Relaxed surfaces of BaSc19As13S7 (Pmmm)

Miller indices refer to the conventional cell with roughly a = 7.7 Å, b = 3.8 Å, c = 27.2 Å. A slab's termination, or an adsorbate's site, needn't be the most stable one. Unless it was free, the lattice is the bulk crystal's, which may come from another functional.

A (001) slab with BaS2Sc beyond the crystal's formula (As13Ba2S9Sc20), relaxed in r2SCAN:
44
Lattice="3.8428 0 0 0 7.72 0 0 0 43.0607" pbc="T T F"
Ba 0 0 7.626
S 1.921 2.211 7.966
S 1.921 5.509 7.966
Sc 0 3.86 8.311
S 0 0 10.694
Sc 1.921 1.924 10.742
Sc 1.921 5.796 10.742
As 0 3.86 10.836
Sc 0 0 13.406
As 1.921 1.928 13.422
As 1.921 5.792 13.422
Sc 0 3.86 13.494
As 0 0 16.124
Sc 1.921 1.916 16.117
S 0 3.86 16.148
Sc 1.921 5.804 16.117
Sc 0 0 18.83
As 1.921 1.929 18.827
Sc 0 3.86 18.829
As 1.921 5.791 18.827
S 0 0 21.53
Sc 1.921 1.938 21.53
As 0 3.86 21.53
Sc 1.921 5.782 21.53
Sc 0 0 24.231
As 1.921 1.929 24.233
Sc 0 3.86 24.232
As 1.921 5.791 24.233
As 0 0 26.936
Sc 1.921 1.916 26.944
S 0 3.86 26.912
Sc 1.921 5.804 26.944
As 1.921 1.928 29.639
Sc 0 3.86 29.566
As 1.921 5.792 29.639
Sc 0 0 29.654
As 0 3.86 32.225
Sc 1.921 1.924 32.319
Sc 1.921 5.796 32.319
S 0 0 32.367
Sc 0 3.86 34.749
S 1.921 2.211 35.095
S 1.921 5.509 35.095
Ba 0 0 35.434
